Relaxed crystal structures

ZrO2 (P4/n), relaxed in r2SCAN:
{"group": "P4/n", "origin": 2, "cell": {"a": 8.081, "c": 5.03}, "sites": [["Zr", "2c", 0.25, 0.25, 0.6819], ["Zr", "8g", 0.5751, 0.1177, 0.2542], ["O", "2a", 0.25, 0.75, 0], ["O", "2b", 0.25, 0.75, 0.5], ["O", "8g", 0.5432, 0.6607, 0.5752], ["O", "8g", 0.64, 0.5462, 0.1115]]}

ZrO2 (P3), relaxed in r2SCAN:
{"group": "P3", "cell": {"a": 8.644, "c": 3.418}, "sites": [["Zr", "1a", 0, 0, 0], ["Zr", "3d", 0.4235, 0.3054, 0.0435], ["Zr", "3d", 0.1229, 0.4051, 0.5002], ["O", "3d", 0.4312, 0.0669, 0.0016], ["O", "3d", 0.1665, 0.2835, 0.0073], ["O", "3d", 0.398, 0.4399, 0.5314], ["O", "3d", 0.2142, 0.0884, 0.499], ["O", "1b", "1/3", "2/3", 0.216], ["O", "1c", "2/3", "1/3", 0.3992]]}

ZrO2 (Pnma), relaxed in PBEsol:
{"group": "Pnma", "cell": {"a": 5.553, "b": 3.319, "c": 6.472}, "sites": [["Zr", "4c", 0.2467, 0.25, 0.111], ["O", "4c", 0.36, 0.25, 0.4254], ["O", "4c", 0.0243, 0.75, 0.3389]]}

ZrO2 (Pbca), relaxed in PBEsol:
{"group": "Pbca", "cell": {"a": 5.072, "b": 10.045, "c": 5.248}, "sites": [["Zr", "8c", 0.2475, 0.1153, 0.035], ["O", "8c", 0.0023, 0.0226, 0.7388], ["O", "8c", 0.1275, 0.7099, 0.375]]}
